Relaxed point defects in Li6CdGe3Te2S4Se4 (C2)

Each is one defect in a periodic cell, named by the atoms that it adds and removes. Nearby atoms may have rearranged, and its site needn't be the most stable one. Unless it was free, the lattice is the bulk crystal's, which may come from another functional.

Li in place of one Ge atom (Cd3Ge8Li19S12Se12Te6, charge -2, atomic moments summing to 0.6 μB), relaxed in r2SCAN:
60
Lattice="6.3292 -8.8372 0.0186 6.3292 8.8372 0.0186 -0.007 0 12.7928" pbc="T T T"
Ge 6.355 -3.16 0.087
Ge 6.321 8.596 0.104
S 4.552 1.452 0.529
S 4.515 -4.29 0.601
S 10.85 -1.335 0.724
Li 8.972 0.232 1.038
Li 2.883 3.15 1.127
Li 2.748 -2.714 1.196
Te 7.108 -1.602 1.939
Te 6.989 -7.359 1.97
Te 6.691 4.357 2.018
Li 5.077 0.191 2.526
Li 4.835 -5.567 2.623
Li 10.22 -1.962 3.059
Se 3.745 4.389 3.094
Se 9.43 1.539 3.2
Se 3.214 -1.399 3.287
Ge 1.364 -0.142 3.924
Ge 7.565 2.71 3.924
Li 7.712 -3.351 4.05
S 5.796 -4.54 4.419
S 5.87 1.4 4.488
S 5.85 7.55 4.453
Li 4.004 -3.184 5.017
Li 3.992 2.801 4.978
Li 10.306 0.133 5.216
Se 8.69 -1.677 5.602
Se 8.228 4.225 5.635
Se 2.042 1.284 5.683
Cd 6.307 -5.91 6.345
Cd 6.673 -0.265 6.32
Cd 6.192 5.835 6.333
Se 4.457 -1.655 7.063
Se 4.269 4.182 7.146
Se 10.679 1.372 7.34
Li 8.76 -2.912 7.736
Li 2.46 -0.168 7.708
Li 8.679 2.908 7.776
S 6.796 1.514 8.347
S 6.847 -4.318 8.37
S 6.764 7.411 8.359
Ge 5.061 -3.082 8.845
Ge 4.991 2.712 8.853
Ge 11.333 -0.183 8.985
Se 3.138 -4.253 9.477
Se 3.106 1.508 9.505
Se 9.47 -1.398 9.662
Li 7.737 -5.575 10.195
Li 7.714 0.341 10.233
Li 7.671 6.197 10.225
Te 5.701 -7.415 10.939
Te 5.693 -1.533 10.878
Te 5.6 4.352 10.861
Li 3.518 0.133 11.598
Li 9.897 3.294 11.621
Li 9.807 -2.724 11.818
S 8.068 -4.382 12.209
S 1.731 -1.42 12.224
S 8.128 1.718 12.156
Ge 6.264 2.693 12.784

Cd in place of one S atom (Cd4Ge9Li18S11Se12Te6, charge +2), relaxed in r2SCAN:
60
Lattice="6.3292 -8.8372 0.0186 6.3292 8.8372 0.0186 -0.007 0 12.7928" pbc="T T T"
Ge 6.197 -3.658 0.032
Ge 6.347 8.601 0.12
S 4.863 1.518 0.596
S 10.869 -1.334 0.675
Li 3.006 3.117 1.123
Li 9.01 0.152 1.191
Li 2.567 -2.398 1.392
Te 6.787 -1.796 1.893
Te 7.076 -7.349 1.959
Te 7.047 4.439 1.999
Li 5.077 0.398 2.693
Li 4.892 6.258 2.667
Li 4.991 -5.721 2.785
Se 9.49 1.535 3.272
Se 3.241 4.459 3.299
Se 3.263 -1.2 3.393
Ge 7.669 -3.197 3.926
Ge 1.33 -0.068 4.02
Ge 7.681 2.803 3.972
S 5.851 -4.369 4.505
S 5.848 7.547 4.472
S 5.932 1.587 4.586
Li 4.031 -2.921 5.066
Li 10.213 -0.019 5.121
Li 3.94 2.87 5.12
Se 8.371 -1.71 5.647
Se 8.378 4.396 5.581
Se 1.992 1.355 5.773
Cd 6.283 5.867 6.357
Cd 6.317 -5.92 6.485
Cd 6.447 -0.096 6.506
Se 4.371 -1.654 7.238
Se 4.386 4.229 7.227
Se 10.604 1.358 7.303
Li 8.564 3.071 7.589
Li 8.79 -2.977 7.821
Li 2.438 -0.068 7.806
S 6.854 -4.328 8.428
S 6.792 7.438 8.38
S 6.949 1.548 8.524
Ge 11.355 -0.195 8.94
Ge 5.104 -3.08 8.951
Ge 5.112 2.79 8.964
Se 3.188 -4.333 9.635
Se 9.412 -1.258 9.648
Se 3.284 1.515 9.578
Li 9.313 1.816 9.727
Li 7.976 -5.533 10.173
Li 7.744 6.265 10.271
Li 7.452 0.174 10.517
Te 5.916 -7.419 10.876
Te 5.716 4.457 10.916
Te 5.601 -1.687 11.088
Li 9.794 -2.686 11.763
Li 3.572 0.282 11.751
Cd 4.109 -5.333 12.026
S 8.175 -4.44 12.236
S 8.398 1.784 12.2
S 1.799 -1.341 12.251
Ge 6.49 2.84 12.809

Cd in place of one S atom (Cd4Ge9Li18S11Se12Te6, charge +4), loosely relaxed in r2SCAN:
60
Lattice="6.3292 -8.8372 0.0186 6.3292 8.8372 0.0186 -0.007 0 12.7928" pbc="T T T"
Ge 6.122 8.495 0.115
S 4.422 1.695 0.633
S 10.737 -1.568 0.716
Li 3.823 4.223 0.94
Li 9.024 0.116 1.275
Li 2.294 -2.526 1.363
Te 6.835 -7.435 1.961
Te 6.73 -1.592 1.994
Te 6.868 4.305 1.992
Li 4.562 0.607 2.719
Li 4.851 -5.685 2.802
Li 4.807 6.234 2.842
Se 9.41 -4.428 3.315
Se 3.184 -1.364 3.328
Se 9.438 1.521 3.299
Ge 7.596 -3.198 4.003
Ge 7.577 2.711 4.005
Ge 1.324 -0.202 4.054
S 5.731 -4.301 4.46
S 5.795 1.494 4.495
S 5.831 7.488 4.545
Li 3.789 -3.028 5.12
Li 10.205 -0.04 5.114
Li 3.94 2.895 5.144
Se 8.273 -1.644 5.621
Se 1.998 1.33 5.69
Se 8.221 4.217 5.696
Cd 6.222 -6.036 6.296
Cd 6.201 -0.175 6.406
Cd 6.193 5.746 6.477
Se 4.145 -1.646 7.216
Se 10.535 1.363 7.19
Se 4.144 4.195 7.302
Li 8.62 -2.906 7.753
Li 2.236 -0.037 7.812
Li 8.572 2.887 7.816
S 6.696 -4.328 8.176
S 6.661 1.488 8.35
S 6.682 7.446 8.368
Ge 4.884 -3.243 8.76
Ge 11.264 -0.127 8.844
Ge 4.953 2.737 8.965
Se 9.381 -1.272 9.539
Se 9.35 4.533 9.632
Li 7.942 -5.287 9.838
Se 3.081 1.488 9.756
Li 7.675 0.403 10.159
Li 7.747 6.372 10.191
Te 5.695 -1.589 10.747
Te 5.804 4.339 10.875
Te 5.615 -7.414 10.993
Li 10.196 -2.56 11.428
Li 9.613 2.845 11.423
Li 3.755 -0.097 11.842
S 8.403 -4.191 12.012
S 1.662 -1.336 12.248
S 7.99 1.353 12.286
Cd 2.038 2.019 12.329
Ge 6.902 -2.745 12.591
Ge 6.342 2.667 12.808

Cd in place of one S atom (Cd4Ge9Li18S11Se12Te6, charge +3, atomic moments summing to 0.6 μB), loosely relaxed in r2SCAN:
60
Lattice="6.3292 -8.8372 0.0186 6.3292 8.8372 0.0186 -0.007 0 12.7928" pbc="T T T"
Ge 6.16 8.537 0.075
S 4.495 1.6 0.638
S 10.78 -1.516 0.699
Li 3.747 4.139 0.999
Li 9.034 0.118 1.22
Li 2.301 -2.495 1.351
Te 6.869 -7.409 1.946
Te 6.85 -1.62 1.914
Te 6.859 4.32 1.979
Li 4.86 0.341 2.647
Li 4.843 -5.667 2.768
Li 4.809 6.262 2.815
Se 3.171 -1.352 3.336
Se 9.415 1.528 3.274
Se 9.42 -4.365 3.363
Ge 7.562 -3.115 3.957
Ge 1.324 -0.16 4.042
Ge 7.562 2.731 3.997
S 5.72 -4.275 4.429
S 5.773 1.526 4.485
S 5.828 7.518 4.526
Li 3.808 -3 5.14
Li 10.18 -0.034 5.102
Li 3.899 2.89 5.115
Se 8.26 -1.624 5.64
Se 1.959 1.364 5.7
Se 8.229 4.229 5.69
Cd 6.2 -5.95 6.312
Cd 6.216 -0.122 6.416
Cd 6.21 5.784 6.456
Se 4.179 -1.613 7.216
Se 10.539 1.373 7.177
Se 4.175 4.215 7.264
Li 8.616 -2.932 7.744
Li 2.266 -0.041 7.797
Li 8.602 2.915 7.833
S 6.68 -4.308 8.227
S 6.683 1.518 8.383
S 6.692 7.463 8.372
Ge 4.903 -3.141 8.85
Ge 11.258 -0.119 8.837
Ge 4.955 2.766 8.947
Se 9.379 -1.281 9.519
Se 9.351 4.561 9.631
Se 3.087 1.504 9.712
Li 7.882 -5.312 9.913
Li 7.65 0.357 10.183
Li 7.706 6.341 10.211
Te 5.63 -7.389 10.947
Te 5.769 -1.705 10.886
Te 5.713 4.365 10.899
Li 9.657 2.914 11.433
Li 10.014 -2.535 11.504
Li 3.805 -0.101 11.69
S 8.389 -4.261 12.065
S 1.698 -1.301 12.225
S 8.023 1.412 12.255
Cd 2.151 2.039 12.336
Ge 6.447 -3.352 12.789
Ge 6.34 2.678 12.791

Cd in place of one Se atom (Cd4Ge9Li18S12Se11Te6, charge +2), relaxed in r2SCAN:
60
Lattice="6.3292 -8.8372 0.0186 6.3292 8.8372 0.0186 -0.007 0 12.7928" pbc="T T T"
Ge 6.409 8.633 0.058
S 4.516 -4.281 0.551
S 10.976 -1.391 0.588
S 4.513 1.554 0.646
Li 2.813 -2.618 1.031
Li 9.21 0.252 1.089
Li 2.765 3.221 1.075
Te 7.021 -1.481 1.877
Te 7.018 4.376 1.862
Te 7.087 -7.438 2.052
Li 4.966 -5.626 2.465
Li 4.928 0.252 2.578
Li 4.982 6.189 2.557
Se 9.529 -4.323 3.208
Se 3.213 -1.43 3.235
Se 9.591 1.541 3.247
Ge 7.716 2.758 3.841
Ge 7.69 -3.079 3.859
Ge 1.42 -0.217 4.139
S 5.895 -4.356 4.313
S 5.895 1.553 4.356
S 5.886 7.361 4.427
Li 3.913 -3.076 4.917
Li 4.222 3.111 4.92
Li 10.302 -0.131 4.996
Se 8.344 -1.662 5.631
Se 8.385 4.174 5.638
Cd 6.355 -0.057 6.285
Cd 6.363 5.763 6.328
Cd 5.847 -5.527 6.488
Cd 2.066 0.28 6.747
Se 4.281 -1.61 7.045
Se 10.698 1.29 7.127
Se 4.296 4.274 7.103
Li 8.744 -2.94 7.755
Li 8.711 2.863 7.776
S 6.754 1.516 8.3
S 6.848 7.518 8.312
S 6.738 -4.182 8.398
Ge 4.965 2.728 8.752
Ge 4.95 -2.975 8.926
Ge 11.381 -0.058 8.97
Se 2.941 1.52 9.116
Li 2.757 -1.07 9.45
Se 3.021 -4.154 9.482
Se 9.524 -1.323 9.514
Li 7.679 -5.534 10.171
Li 7.748 0.356 10.16
Li 7.303 6.029 10.315
Te 5.679 -7.309 10.946
Te 5.648 -1.376 10.874
Te 5.407 4.217 10.87
Li 9.765 3.271 11.632
Li 9.773 -2.583 11.687
Li 3.46 0.444 11.669
S 1.815 -1.308 11.988
S 8.07 -4.249 12.126
S 8.091 1.572 12.153
Ge 6.289 -3.158 12.785
Ge 6.299 2.645 12.807

Cd in place of one Se atom (Cd4Ge9Li18S12Se11Te6, charge +4), loosely relaxed in r2SCAN:
60
Lattice="6.3292 -8.8372 0.0186 6.3292 8.8372 0.0186 -0.007 0 12.7928" pbc="T T T"
S 4.567 -4.419 0.505
S 10.843 -1.414 0.489
Li 2.669 -3.044 0.577
S 4.561 1.522 0.69
Li 3.007 3.355 1.019
Li 9.098 0.216 1.104
Te 7.096 -7.459 1.632
Te 6.933 -1.521 1.947
Te 6.971 4.368 1.87
Li 4.827 6.107 2.415
Li 5.016 -5.594 2.488
Li 5.062 0.426 2.689
Se 9.647 1.571 3.169
Se 3.186 4.434 3.243
Ge 0.858 -0.094 3.626
Ge 7.815 2.812 3.826
Ge 7.706 -3.112 3.886
S 5.851 -4.301 4.312
S 5.774 7.308 4.321
S 6.071 1.59 4.47
Se 2.821 0.371 4.681
Li 4.02 -2.842 4.89
Li 10.148 -0.123 4.891
Li 4.085 2.862 4.929
Se 8.502 4.35 5.519
Se 8.436 -1.76 5.666
Cd 6.615 -0.024 6.397
Cd 6.371 5.626 6.373
Cd 5.843 -5.49 6.469
Se 10.709 1.278 6.944
Se 4.574 -1.68 7.121
Se 4.332 4.114 7.093
Cd 2.416 0.006 7.268
Li 8.803 -3.117 7.736
Li 8.806 2.964 7.675
S 6.826 7.427 8.231
S 6.933 1.573 8.358
S 6.84 -4.36 8.452
Ge 11.34 -0.097 8.763
Ge 5.085 2.681 8.808
Ge 5.12 -3.078 8.986
Se 9.527 -1.373 9.369
Se 3.135 1.422 9.375
Se 3.098 -4.142 9.479
Li 2.918 -1.345 9.732
Li 7.809 -5.634 10.235
Li 7.834 0.317 10.177
Li 7.243 5.966 10.191
Te 5.66 -7.36 10.72
Te 5.731 -1.434 10.92
Te 5.415 4.2 10.904
Li 9.818 3.172 11.54
Li 9.71 -2.61 11.551
Li 3.499 0.347 11.77
S 1.727 -1.381 11.918
S 8.098 -4.294 12.166
S 8.128 1.558 12.162
Ge 6.212 8.543 12.548
Ge 6.309 -3.211 12.809
Ge 6.337 2.614 12.796

Cd in place of one Se atom (Cd4Ge9Li18S12Se11Te6, charge -2), loosely relaxed in r2SCAN:
60
Lattice="6.3292 -8.8372 0.0186 6.3292 8.8372 0.0186 -0.007 0 12.7928" pbc="T T T"
Ge 6.383 -3.22 0.059
Ge 6.344 2.68 0.068
S 4.622 -4.434 0.558
S 10.845 -1.39 0.555
Li 2.811 -2.798 0.71
S 4.579 1.564 0.737
Li 9.147 0.262 1.141
Li 2.739 3.109 1.229
Te 6.965 -7.504 1.878
Te 7.025 4.436 1.859
Te 7.046 -1.568 2.029
Li 4.812 6.07 2.505
Li 5.016 -5.568 2.643
Li 4.905 0.15 2.669
Se 3.1 -1.61 2.824
Se 9.537 1.585 3.269
Se 9.437 -4.444 3.425
Ge 1.37 -0.335 3.909
Ge 7.688 2.854 3.882
Ge 7.612 -3.127 4.051
S 5.724 7.262 4.307
S 5.881 1.649 4.386
S 5.822 -4.317 4.602
Li 3.858 -2.849 4.831
Li 10.259 -0.129 5.059
Li 3.928 2.869 5.193
Se 8.372 4.28 5.64
Se 8.291 -1.666 5.8
Cd 6.299 5.825 6.291
Cd 6.281 0.026 6.377
Cd 1.992 0.841 6.397
Cd 6.691 -5.923 6.525
Se 3.884 -0.962 6.492
Se 10.65 1.403 7.076
Se 4.405 4.177 7.253
Li 8.789 3.001 7.827
Li 8.741 -3.153 7.857
S 6.843 7.619 8.142
S 6.896 1.536 8.404
S 6.948 -4.502 8.636
Ge 5.282 -2.914 8.648
Li 3.003 -1.107 8.826
Ge 11.34 -0.048 8.78
Ge 5.062 2.664 8.962
Se 3.125 -3.985 9.389
Se 9.541 -1.363 9.473
Se 3.236 1.377 9.605
Li 7.398 6.136 10.041
Li 7.772 0.268 10.287
Li 7.871 -5.726 10.398
Te 5.628 -7.353 10.811
Te 5.581 4.308 10.938
Te 5.776 -1.499 11.049
Li 9.816 3.374 11.453
Li 9.81 -2.655 11.621
Li 3.622 0.163 11.837
S 1.673 -1.356 11.899
S 8.165 1.655 12.197
S 8.211 -4.311 12.301
Ge 6.276 8.62 12.718

Cd in place of one Se atom (Cd4Ge9Li18S12Se11Te6, charge -4), loosely relaxed in r2SCAN:
60
Lattice="6.3292 -8.8372 0.0186 6.3292 8.8372 0.0186 -0.007 0 12.7928" pbc="T T T"
Ge 6.376 -3.195 0.04
Ge 0.044 0 0.251
S 10.837 -1.346 0.514
S 4.786 1.438 0.577
Li 3.296 3.303 0.568
S 4.625 -4.384 0.651
Li 2.967 -2.584 1.163
Li 9.112 0.115 1.199
Te 7.251 4.317 1.924
Te 6.979 -1.613 1.977
Li 5.343 6.298 2.246
Li 4.992 0.206 2.574
Te 1.653 2.264 2.618
Li 5.225 -5.62 2.686
Cd 3.582 4.511 3.23
Se 9.601 1.548 3.292
Se 3.201 -1.329 3.431
Ge 1.363 0.048 4.008
Ge 7.723 2.769 3.962
Ge 7.508 -3.325 4.137
S 5.839 7.533 4.204
S 5.926 1.497 4.362
S 5.474 -4.316 4.674
Li 10.132 -0.218 4.987
Li 3.714 2.23 4.969
Li 3.685 -2.952 5.25
Se 8.059 -1.471 5.657
Se 8.189 4.198 5.798
Se 1.854 1.08 6.13
Se 3.902 4.381 6.075
Cd 6.048 5.826 6.149
Cd 6.19 -5.998 6.43
Cd 6.214 0.069 6.57
Se 10.524 1.167 7.079
Se 4.181 -1.576 7.299
Li 8.681 -3.012 7.483
Li 8.665 2.765 7.861
Li 2.213 -0.228 8.205
S 6.729 -4.29 8.328
S 6.58 7.181 8.334
S 6.709 1.561 8.493
Ge 4.856 3.047 8.75
Ge 4.95 -3.095 8.936
Ge 11.217 -0.26 8.867
Se 9.355 -1.535 9.455
Se 3.072 1.62 9.643
Se 9.406 4.515 9.593
Li 7.565 -5.636 10.123
Li 7.705 0.241 10.204
Li 7.612 6.205 10.391
Te 5.643 -7.509 10.734
Te 5.622 -1.52 10.934
Te 5.708 4.334 11.097
Li 9.9 -2.687 11.645
Li 10.013 3.134 11.642
Li 3.478 0.234 11.672
S 8.095 -4.283 12.022
S 8.301 1.508 12.165
S 1.792 -1.347 12.278
Ge 6.528 2.635 12.802

Cd in place of one Se atom (Cd4Ge9Li18S12Se11Te6, charge +3, atomic moments summing to 0.6 μB), loosely relaxed in r2SCAN:
60
Lattice="6.3292 -8.8372 0.0186 6.3292 8.8372 0.0186 -0.007 0 12.7928" pbc="T T T"
Ge 6.368 2.619 0.025
S 4.562 -4.358 0.516
S 10.877 -1.422 0.478
Li 2.672 -2.975 0.631
S 4.567 1.541 0.684
Li 2.926 3.325 1.026
Li 9.158 0.221 1.129
Te 7.156 -7.49 1.622
Te 6.94 -1.491 1.943
Te 6.997 4.374 1.893
Li 5.118 -5.661 2.404
Li 4.814 6.115 2.431
Li 4.982 0.411 2.707
Se 9.703 1.557 3.221
Se 9.484 -4.427 3.28
Ge 7.851 2.798 3.838
Ge 7.67 -3.123 3.871
Ge 0.573 0.353 4.011
S 5.783 -4.269 4.271
S 5.822 7.275 4.261
S 6.088 1.579 4.44
Se 2.871 0.303 4.693
Li 3.938 -2.796 4.894
Li 10.185 -0.265 4.889
Li 4.002 2.727 4.941
Se 8.491 4.329 5.549
Se 8.375 -1.782 5.672
Cd 6.341 5.719 6.262
Cd 5.801 -5.539 6.385
Cd 6.561 -0.023 6.381
Se 10.676 1.24 6.937
Se 4.542 -1.689 7.149
Se 4.369 4.109 7.058
Cd 2.435 0.104 7.25
Li 8.815 -3.155 7.72
Li 8.791 2.944 7.685
S 6.853 7.453 8.202
S 6.834 -4.416 8.39
S 6.918 1.557 8.363
Ge 11.359 -0.103 8.764
Ge 5.088 2.705 8.805
Ge 5.134 -3.119 8.962
Se 9.539 -1.391 9.355
Se 3.143 1.447 9.4
Se 3.124 -4.188 9.492
Li 2.95 -1.33 9.679
Li 7.28 5.957 10.13
Li 7.782 -5.631 10.232
Li 7.854 0.309 10.176
Te 5.668 -7.381 10.733
Te 5.747 -1.453 10.882
Te 5.457 4.215 10.909
Li 9.745 -2.595 11.543
Li 9.845 3.171 11.577
Li 3.493 0.325 11.79
S 1.746 -1.415 11.873
S 8.114 -4.254 12.137
S 8.144 1.544 12.174
Ge 6.275 8.547 12.596
Ge 6.325 -3.185 12.807

Cd in place of one Se atom (Cd4Ge9Li18S12Se11Te6, charge +1, atomic moments summing to 0.6 μB), loosely relaxed in r2SCAN:
60
Lattice="6.3292 -8.8372 0.0186 6.3292 8.8372 0.0186 -0.007 0 12.7928" pbc="T T T"
Ge 6.35 2.679 0.038
S 10.933 -1.395 0.533
S 4.501 -4.282 0.567
S 4.555 1.577 0.66
Li 2.795 -2.604 1.032
Li 9.185 0.237 1.11
Li 2.755 3.194 1.091
Te 7.013 -1.524 1.893
Te 7.006 4.405 1.906
Te 7.038 -7.453 1.954
Li 4.955 -5.594 2.516
Li 4.908 6.189 2.532
Li 4.945 0.261 2.605
Se 3.22 -1.434 3.248
Se 9.495 -4.361 3.254
Se 9.552 1.559 3.256
Ge 7.637 -3.121 3.887
Ge 7.682 2.777 3.889
Ge 1.381 -0.194 4.069
S 5.877 -4.387 4.414
S 5.871 1.555 4.409
S 5.839 7.375 4.387
Li 3.931 -3.037 5.017
Li 10.257 -0.13 4.996
Li 4.094 3.018 5.003
Se 8.321 -1.673 5.635
Se 8.351 4.219 5.649
Cd 6.342 5.815 6.318
Cd 6.377 -5.899 6.411
Cd 6.331 -0.081 6.351
Cd 1.751 0.751 6.795
Se 4.22 -1.536 7.119
Se 10.661 1.306 7.086
Se 4.339 4.257 7.155
Li 8.728 -3.006 7.731
Li 8.756 2.902 7.758
S 6.861 7.572 8.241
S 6.828 1.527 8.335
S 6.745 -4.231 8.355
Ge 5.043 2.738 8.823
Ge 4.975 -3.006 8.857
Ge 11.328 -0.091 8.87
Li 2.771 -0.974 9.329
Se 3.044 1.557 9.307
Se 3.051 -4.171 9.472
Se 9.495 -1.374 9.469
Li 7.684 -5.513 10.158
Li 7.771 0.326 10.194
Li 7.377 6.059 10.175
Te 5.665 -7.343 10.847
Te 5.657 -1.42 10.862
Te 5.483 4.282 10.902
Li 9.769 -2.642 11.638
Li 9.814 3.268 11.612
Li 3.52 0.392 11.703
S 1.803 -1.329 11.929
S 8.062 -4.289 12.152
S 8.128 1.59 12.172
Ge 6.28 -3.169 12.778
Ge 6.368 8.617 12.758

Cd in place of one Se atom (Cd4Ge9Li18S12Se11Te6, charge -3, atomic moments summing to 0.5 μB), loosely relaxed in r2SCAN:
60
Lattice="6.3292 -8.8372 0.0186 6.3292 8.8372 0.0186 -0.007 0 12.7928" pbc="T T T"
Ge 6.298 -3.143 0.028
Ge 6.231 8.679 0.353
S 4.744 1.429 0.526
Li 3.29 3.29 0.505
S 4.555 -4.335 0.637
S 10.707 -1.538 0.601
Li 2.849 -2.618 1.191
Li 9.114 0.127 1.194
Te 6.886 -1.481 1.943
Te 7.093 4.317 1.994
Te 7.706 -6.765 2.326
Li 5.093 6.207 2.469
Li 4.899 0.343 2.585
Li 5.159 -5.544 2.653
Se 9.649 1.604 3.253
Se 3.222 -1.302 3.407
Cd 3.316 4.052 3.404
Ge 7.574 -3.184 3.953
Ge 1.421 0.075 3.97
Ge 7.759 2.767 3.977
S 5.912 7.622 4.232
S 6.055 1.38 4.397
S 5.608 -4.215 4.589
Li 10.226 -0.093 4.983
Li 3.75 -2.948 5.199
Se 8.249 -1.531 5.607
Li 4.172 2.056 5.587
Se 8.262 4.212 5.787
Se 1.888 1.179 6.021
Se 4.027 4.381 6.002
Cd 6.152 5.868 6.15
Cd 6.198 -5.905 6.392
Cd 6.42 -0.046 6.625
Se 10.564 1.249 7.087
Se 4.267 -1.571 7.236
Li 8.749 -3.093 7.475
Li 8.666 2.793 7.873
Li 2.266 -0.192 8.076
S 6.756 -4.296 8.35
S 6.626 7.24 8.313
S 6.723 1.564 8.495
Ge 4.866 3.048 8.778
Ge 4.97 -3.083 8.915
Ge 11.246 -0.219 8.854
Se 9.375 -1.51 9.395
Se 3.08 -4.283 9.546
Se 3.049 1.628 9.596
Li 7.521 -5.666 10.181
Li 7.739 0.273 10.223
Li 7.608 6.23 10.363
Te 5.598 -7.58 10.833
Te 5.602 -1.466 10.899
Te 5.686 4.359 11.082
Li 9.823 -2.704 11.589
Li 9.991 3.173 11.619
Li 3.361 0.221 11.651
S 8.025 -4.272 12.079
S 8.288 1.561 12.197
S 1.699 -1.384 12.31
Ge 6.487 2.652 12.807

Cd in place of one Te atom (Cd4Ge9Li18S12Se12Te5, charge +2), loosely relaxed in r2SCAN:
60
Lattice="6.3292 -8.8372 0.0186 6.3292 8.8372 0.0186 -0.007 0 12.7928" pbc="T T T"
Ge 6.352 2.669 0.023
S 4.501 -4.28 0.573
S 10.873 -1.348 0.64
S 4.565 1.548 0.645
Li 3.183 3.471 0.863
Li 2.774 -2.676 1.193
Li 9.103 0.309 1.157
Te 6.992 -1.51 1.936
Te 7.033 4.331 1.946
Li 4.939 0.321 2.638
Li 5.068 6.141 2.606
Li 4.46 -5.254 2.671
Cd 7.468 -6.42 3.297
Se 9.424 -4.498 3.277
Se 3.177 -1.321 3.264
Se 9.567 1.524 3.299
Ge 7.627 -3.076 3.915
Ge 1.289 -0.083 3.882
Ge 7.68 2.73 3.953
S 5.951 -4.52 4.415
S 5.875 7.433 4.435
S 5.889 1.523 4.465
Li 3.89 -3.02 5.015
Li 10.255 -0.154 5.027
Li 3.978 2.783 5.222
Se 8.335 -1.715 5.673
Se 8.377 4.208 5.658
Se 2.078 1.167 5.869
Cd 6.319 -0.075 6.447
Cd 6.393 5.837 6.387
Cd 6.407 -6.116 6.649
Se 4.338 -1.713 7.135
Se 10.599 1.239 7.105
Se 4.369 4.278 7.172
Li 8.737 -3.086 7.782
Li 8.723 2.854 7.764
Li 2.471 -0.188 7.938
S 6.799 -4.357 8.417
S 6.793 1.562 8.381
S 6.77 7.404 8.42
Ge 11.267 -0.236 8.811
Ge 4.991 -3.143 8.901
Ge 5.017 2.799 8.895
Se 3.124 -4.367 9.525
Se 9.402 -1.397 9.525
Se 3.138 1.605 9.548
Li 7.752 -5.567 10.225
Li 7.701 0.322 10.197
Li 7.742 6.151 10.24
Te 5.6 -7.387 10.797
Te 5.642 -1.499 10.867
Te 5.664 4.374 10.934
Li 9.763 -2.713 11.625
Li 3.588 0.334 11.626
Li 9.779 3.208 11.694
S 8.045 -4.317 12.195
S 1.789 -1.272 12.222
S 8.104 1.538 12.188
Ge 6.155 8.354 12.339
Ge 6.282 -3.158 12.788

Cd in place of one Te atom (Cd4Ge9Li18S12Se12Te5, charge +4), loosely relaxed in r2SCAN:
60
Lattice="6.3292 -8.8372 0.0186 6.3292 8.8372 0.0186 -0.007 0 12.7928" pbc="T T T"
S 4.559 -4.372 0.467
S 10.932 -1.371 0.613
S 4.565 1.468 0.558
Li 2.792 -2.8 1.029
Li 9.054 0.148 1.035
Li 3.042 3.272 1.088
Te 7.072 4.181 1.828
Te 7.017 -1.622 1.948
Li 5.113 0.34 2.542
Li 5.127 6.153 2.524
Cd 4.856 -5.496 2.64
Se 9.633 1.353 3.209
Se 3.411 4.486 3.224
Se 3.309 -1.343 3.261
Li 7.854 5.806 3.836
Ge 7.865 -3.175 3.896
Ge 7.748 2.627 3.864
Ge 1.646 -0.318 4.439
S 6.022 1.408 4.444
S 6.112 -4.493 4.519
S 6.139 7.353 4.52
Li 10.376 -0.267 5.033
Li 4.195 2.86 4.966
Li 4.276 -3.071 5.11
Se 8.514 4.156 5.552
Se 8.456 -1.751 5.659
Se 2.204 1.382 5.801
Cd 6.462 -0.185 6.471
Cd 6.334 -6.068 6.618
Cd 6.473 5.596 6.676
Se 10.67 1.145 7.052
Se 4.383 4.141 7.102
Se 4.408 -1.723 7.16
Li 8.801 -3.135 7.743
Li 8.829 2.771 7.745
Li 2.547 -0.204 7.855
S 6.883 1.509 8.338
S 6.855 -4.389 8.414
S 6.886 7.397 8.391
Ge 11.333 -0.299 8.795
Ge 5.076 2.692 8.838
Ge 5.045 -3.193 8.907
Se 3.162 -4.417 9.472
Se 9.514 -1.511 9.516
Se 3.168 1.542 9.463
Li 7.758 0.184 10.12
Li 7.848 -5.589 10.203
Li 7.824 6.112 10.216
Te 5.68 -7.425 10.717
Te 5.703 4.316 10.84
Te 5.689 -1.584 10.882
Li 3.587 0.259 11.538
Li 9.805 3.058 11.577
Li 9.833 -2.822 11.661
S 8.117 1.438 12.102
S 8.132 -4.446 12.229
S 1.823 -1.306 12.198
Ge 6.185 8.321 12.268
Ge 6.319 2.531 12.63
Ge 6.416 -3.226 12.76

Cd in place of one Te atom (Cd4Ge9Li18S12Se12Te5, charge -2), loosely relaxed in r2SCAN:
60
Lattice="6.3292 -8.8372 0.0186 6.3292 8.8372 0.0186 -0.007 0 12.7928" pbc="T T T"
Ge 6.342 2.706 0.068
Ge 6.384 8.601 0.319
S 4.548 -4.313 0.556
S 10.839 -1.539 0.621
S 4.5 1.657 0.687
Li 9.2 0.13 1.146
Li 2.979 3.557 1.081
Li 2.886 -2.604 1.182
Cd 7.174 -6.842 1.853
Te 6.993 -1.546 1.945
Te 7.031 4.398 1.969
Li 4.903 0.285 2.617
Li 4.859 -5.351 2.651
Li 4.914 6.25 2.659
Se 3.19 -1.341 3.331
Se 9.609 1.559 3.259
Se 3.246 4.527 3.397
Ge 1.186 -0.018 3.771
Ge 7.715 2.766 3.921
Ge 7.652 -3.133 3.965
S 5.915 1.539 4.433
S 5.85 -4.309 4.54
S 5.842 7.346 4.52
Li 10.286 -0.152 5.046
Li 3.881 -2.962 5.064
Li 3.886 2.772 5.112
Se 8.303 -1.643 5.693
Se 8.358 4.193 5.697
Se 2.058 1.209 5.783
Cd 6.435 -6.034 6.423
Cd 6.291 -0.066 6.43
Cd 6.298 5.797 6.412
Se 10.658 1.279 7.097
Se 4.288 -1.646 7.2
Se 4.323 4.165 7.201
Li 8.735 -3.062 7.765
Li 8.763 2.815 7.787
Li 2.35 -0.088 7.865
S 6.78 -4.338 8.38
S 6.787 1.529 8.41
S 6.752 7.395 8.4
Ge 4.986 -3.128 8.912
Ge 11.323 -0.133 8.9
Ge 4.99 2.744 8.969
Se 3.097 -4.332 9.528
Se 9.41 -1.357 9.463
Se 3.134 1.53 9.657
Li 7.61 -5.662 10.221
Li 7.715 0.299 10.252
Li 7.735 6.247 10.265
Te 5.661 -7.508 10.904
Te 5.646 -1.498 10.904
Te 5.694 4.372 10.913
Li 9.873 -2.623 11.583
Li 9.924 3.107 11.624
Li 3.462 0.2 11.802
S 8.146 -4.243 12.067
S 1.789 -1.452 12.231
S 8.105 1.546 12.25
Ge 6.353 -3.209 12.782
